Relaxed structures from a DFT study of these cases:
- atomic B on the Ta(110) surface; 1.6 B atoms/nm²
- subsurface interstitial B under the Ta(110) surface; 1.6 B atoms/nm²
- inward diffusion of B at the Ta(110) surface; 1.6 B atoms/nm²
- outward diffusion of B at the Ta(110) surface; 1.6 B atoms/nm²
- the transition state for diffusion of B into the Ta(110) surface; 1.6 B atoms/nm²

They can include metastable forms, forms that only their symmetry keeps from distorting, and reference structures, such as a clean host or a free molecule. Many lattices were held, and may come from another functional. Learned potentials proposed many of the starting structures, and made any amorphous part.

A slab (1 B and 48 Ta atoms), relaxed in rev-vdW-DF2 with the first 16 atoms held:
49
Lattice="8.0841 0 0 -2.6947 7.6218 0 0 0 25.2" pbc="T T F"
Ta 4.042 0 5.5
Ta 6.737 0.953 5.5
Ta 1.347 1.906 5.5
Ta 4.042 2.858 5.5
Ta -1.347 3.811 5.5
Ta 1.347 4.764 5.5
Ta 4.042 5.716 5.5
Ta -1.347 6.669 5.5
Ta 0 0 7.834
Ta 2.695 0.953 7.834
Ta 5.389 1.906 7.834
Ta 0 2.858 7.834
Ta 2.695 3.811 7.834
Ta 5.389 4.764 7.834
Ta 0 5.716 7.834
Ta 2.695 6.669 7.834
Ta 1.348 1.906 10.149
Ta 4.043 5.717 10.145
Ta 4.045 -0.001 10.152
Ta 6.738 0.955 10.152
Ta 4.042 2.858 10.152
Ta -1.349 3.813 10.153
Ta 1.348 4.764 10.152
Ta -1.346 6.671 10.152
Ta 0.015 0.021 12.508
Ta 2.686 0.963 12.499
Ta 5.391 1.908 12.505
Ta 0.013 2.853 12.499
Ta 2.684 3.795 12.508
Ta 5.375 4.778 12.496
Ta 0.002 5.719 12.505
Ta 2.713 6.66 12.495
Ta 1.412 7.581 14.749
Ta 6.755 0.966 14.843
Ta 4.028 2.852 14.843
Ta 6.677 3.858 14.75
Ta 1.346 4.748 14.843
Ta -1.341 6.691 14.842
Ta 1.35 1.909 14.879
Ta 4.044 5.72 14.874
Ta 0.056 0.081 17.127
Ta 2.96 0.771 17.059
Ta 5.391 1.909 17.083
Ta -0.262 3.049 17.062
Ta 2.642 3.739 17.127
Ta 5.353 4.794 17.123
Ta 0.002 5.721 17.083
Ta 2.735 6.646 17.123
B 1.349 1.91 17.886

A slab (1 B and 48 Ta atoms), relaxed in rev-vdW-DF2 with the first 16 atoms held:
49
Lattice="8.0841 0 0 -2.6947 7.6218 0 0 0 25.2" pbc="T T F"
Ta 4.042 0 5.5
Ta 6.737 0.953 5.5
Ta 1.347 1.906 5.5
Ta 4.042 2.858 5.5
Ta -1.347 3.811 5.5
Ta 1.347 4.764 5.5
Ta 4.042 5.716 5.5
Ta -1.347 6.669 5.5
Ta 0 0 7.834
Ta 2.695 0.953 7.834
Ta 5.389 1.906 7.834
Ta 0 2.858 7.834
Ta 2.695 3.811 7.834
Ta 5.389 4.764 7.834
Ta 0 5.716 7.834
Ta 2.695 6.669 7.834
Ta 1.351 1.903 10.141
Ta 6.733 3.814 10.14
Ta 4.03 5.726 10.149
Ta 1.36 7.613 10.148
Ta 6.752 0.974 10.158
Ta 4.042 2.859 10.156
Ta 1.333 4.744 10.158
Ta -1.347 6.67 10.156
Ta 2.76 0.908 12.436
Ta 5.325 4.81 12.436
Ta 0.013 0.017 12.503
Ta 5.401 1.924 12.503
Ta 2.684 3.795 12.503
Ta -0.012 5.701 12.504
Ta 2.695 6.67 12.516
Ta 0.001 2.859 12.566
B 0.001 2.86 14.812
Ta 6.782 1.017 14.863
Ta 1.702 1.657 14.87
Ta 4.043 2.86 14.87
Ta 6.384 4.063 14.869
Ta 1.304 4.702 14.863
Ta 3.986 5.758 14.87
Ta -1.347 6.671 14.87
Ta 1.405 7.583 14.87
Ta 0.015 0.036 17.143
Ta 5.418 1.932 17.144
Ta 0.001 2.86 17.064
Ta 2.668 3.787 17.143
Ta -0.014 5.683 17.144
Ta 2.695 6.671 17.148
Ta 2.802 0.879 17.239
Ta 5.284 4.841 17.239

A slab (1 B and 48 Ta atoms), relaxed in rev-vdW-DF2 with the first 16 atoms held:
49
Lattice="8.0841 0 0 -2.6947 7.6218 0 0 0 25.2" pbc="T T F"
Ta 4.042 0 5.5
Ta 6.737 0.953 5.5
Ta 1.347 1.906 5.5
Ta 4.042 2.858 5.5
Ta -1.347 3.811 5.5
Ta 1.347 4.764 5.5
Ta 4.042 5.716 5.5
Ta -1.347 6.669 5.5
Ta 0 0 7.834
Ta 2.695 0.953 7.834
Ta 5.389 1.906 7.834
Ta 0 2.858 7.834
Ta 2.695 3.811 7.834
Ta 5.389 4.764 7.834
Ta 0 5.716 7.834
Ta 2.695 6.669 7.834
Ta 6.774 0.926 10.096
Ta 4.005 2.884 10.096
Ta -1.332 3.832 10.146
Ta 4.046 0.006 10.16
Ta 1.352 1.896 10.158
Ta 1.347 4.77 10.187
Ta 4.031 5.717 10.158
Ta -1.341 6.671 10.187
Ta 5.542 2.121 12.248
Ta 0.079 2.843 12.529
Ta 2.689 3.765 12.536
Ta 5.349 4.833 12.529
Ta 5.348 7.601 12.536
Ta 2.715 0.897 12.574
Ta -0.027 5.679 12.581
Ta 2.636 6.67 12.574
B 4.664 0.879 13.705
Ta 6.606 0.853 14.889
Ta 1.29 1.779 14.922
Ta 3.991 2.702 14.889
Ta 6.661 3.703 14.882
Ta 1.276 4.572 14.93
Ta 3.942 5.62 14.922
Ta -1.504 6.538 14.93
Ta 1.124 7.306 15.232
Ta -0.106 2.707 17.149
Ta 5.283 4.613 17.149
Ta 5.275 1.743 17.177
Ta 2.6 3.657 17.193
Ta -0.124 5.541 17.201
Ta 5.276 7.481 17.193
Ta 2.53 0.883 17.284
Ta 2.684 6.491 17.284

A slab (1 B and 48 Ta atoms), relaxed in rev-vdW-DF2 with the first 16 atoms held:
49
Lattice="8.0841 0 0 -2.6947 7.6218 0 0 0 25.2" pbc="T T F"
Ta 4.042 0 5.5
Ta 6.737 0.953 5.5
Ta 1.347 1.906 5.5
Ta 4.042 2.858 5.5
Ta -1.347 3.811 5.5
Ta 1.347 4.764 5.5
Ta 4.042 5.716 5.5
Ta -1.347 6.669 5.5
Ta 0 0 7.834
Ta 2.695 0.953 7.834
Ta 5.389 1.906 7.834
Ta 0 2.858 7.834
Ta 2.695 3.811 7.834
Ta 5.389 4.764 7.834
Ta 0 5.716 7.834
Ta 2.695 6.669 7.834
Ta 3.971 2.907 10.094
Ta -1.278 6.619 10.093
Ta 4.053 0.014 10.158
Ta 6.736 0.952 10.216
Ta 1.336 1.889 10.158
Ta 6.725 3.795 10.158
Ta 1.347 4.763 10.169
Ta 4.052 5.731 10.158
Ta 2.694 0.951 12.542
B 6.736 0.951 12.507
Ta 5.035 2.153 12.535
Ta -0.043 2.798 12.539
Ta 2.634 3.851 12.542
Ta 5.388 4.762 12.542
Ta 0.058 5.673 12.541
Ta 2.735 6.726 12.539
Ta -2.343 7.37 12.535
Ta 6.736 0.951 14.829
Ta 4.054 0.014 14.898
Ta 1.333 1.888 14.898
Ta 6.725 3.791 14.898
Ta 1.346 4.762 14.899
Ta 4.051 5.732 14.898
Ta 3.974 2.904 14.974
Ta -1.281 6.62 14.974
Ta 2.693 0.95 17.144
Ta -0.023 2.825 17.13
Ta 5.388 4.761 17.144
Ta 2.715 6.697 17.13
Ta 5.385 1.905 17.158
Ta 2.666 3.827 17.166
Ta 0.025 5.695 17.166
Ta -2.693 7.617 17.158

A slab (1 B and 48 Ta atoms), relaxed in rev-vdW-DF2 with the first 16 atoms held:
49
Lattice="8.0841 0 0 -2.6947 7.6218 0 0 0 25.2" pbc="T T F"
Ta 4.042 0 5.5
Ta 6.737 0.953 5.5
Ta 1.347 1.906 5.5
Ta 4.042 2.858 5.5
Ta -1.347 3.811 5.5
Ta 1.347 4.764 5.5
Ta 4.042 5.716 5.5
Ta -1.347 6.669 5.5
Ta 0 0 7.834
Ta 2.695 0.953 7.834
Ta 5.389 1.906 7.834
Ta 0 2.858 7.834
Ta 2.695 3.811 7.834
Ta 5.389 4.764 7.834
Ta 0 5.716 7.834
Ta 2.695 6.669 7.834
Ta 4.042 2.857 10.143
Ta -1.348 6.669 10.148
Ta 6.734 0.954 10.153
Ta 1.346 1.904 10.152
Ta -1.347 3.812 10.152
Ta 1.35 4.761 10.152
Ta 4.043 5.717 10.152
Ta 1.346 7.62 10.152
Ta 2.681 0.934 12.509
Ta 5.372 1.916 12.495
Ta -0.001 2.857 12.504
Ta 2.709 3.799 12.494
Ta 5.401 4.781 12.509
Ta -0.012 5.723 12.499
Ta 2.694 6.668 12.504
Ta -2.685 7.613 12.499
Ta 6.673 0.996 14.75
Ta 1.341 1.886 14.842
Ta -1.345 3.828 14.842
Ta 1.408 4.718 14.75
Ta 4.057 5.725 14.842
Ta 1.33 7.611 14.842
Ta 4.04 2.857 14.872
Ta -1.349 6.668 14.879
Ta 7.813 0.19 17.067
Ta 2.638 0.873 17.125
Ta 5.347 1.932 17.124
Ta -0.003 2.858 17.083
Ta 2.733 3.781 17.123
Ta 5.443 4.84 17.125
Ta 0.268 5.525 17.066
Ta 2.694 6.667 17.083
B -1.349 6.668 17.874

A slab (1 B and 48 Ta atoms), relaxed in rev-vdW-DF2 with the first 16 atoms held:
49
Lattice="8.0841 0 0 -2.6947 7.6218 0 0 0 25.2" pbc="T T F"
Ta 4.042 0 5.5
Ta 6.737 0.953 5.5
Ta 1.347 1.906 5.5
Ta 4.042 2.858 5.5
Ta -1.347 3.811 5.5
Ta 1.347 4.764 5.5
Ta 4.042 5.716 5.5
Ta -1.347 6.669 5.5
Ta 0 0 7.834
Ta 2.695 0.953 7.834
Ta 5.389 1.906 7.834
Ta 0 2.858 7.834
Ta 2.695 3.811 7.834
Ta 5.389 4.764 7.834
Ta 0 5.716 7.834
Ta 2.695 6.669 7.834
Ta -1.343 3.808 10.143
Ta 4.038 5.72 10.144
Ta -1.348 6.668 10.134
Ta 4.039 0.009 10.162
Ta 6.732 0.959 10.154
Ta 1.357 1.905 10.162
Ta 4.046 2.864 10.173
Ta 1.355 4.761 10.154
Ta 8.054 0.029 12.443
Ta 0.038 5.697 12.444
Ta 2.695 0.952 12.531
Ta 5.384 1.909 12.54
Ta 0.01 2.858 12.501
Ta 2.7 3.807 12.54
Ta 5.386 4.758 12.484
Ta 2.692 6.678 12.501
Ta -1.446 6.53 14.615
Ta 6.783 0.964 14.841
Ta -1.306 3.774 14.85
Ta 1.343 4.811 14.842
Ta 4.017 0.072 14.925
Ta 1.425 1.906 14.925
Ta 4.078 2.907 14.909
Ta 3.994 5.743 14.85
B 2.109 0.124 16.17
Ta 5.559 1.97 17.147
Ta 0.109 2.896 17.134
Ta 2.7 3.991 17.147
Ta 5.415 4.799 17.111
Ta -0.03 5.775 17.087
Ta 2.695 6.784 17.134
Ta -2.629 7.612 17.087
Ta 2.97 1.34 17.629
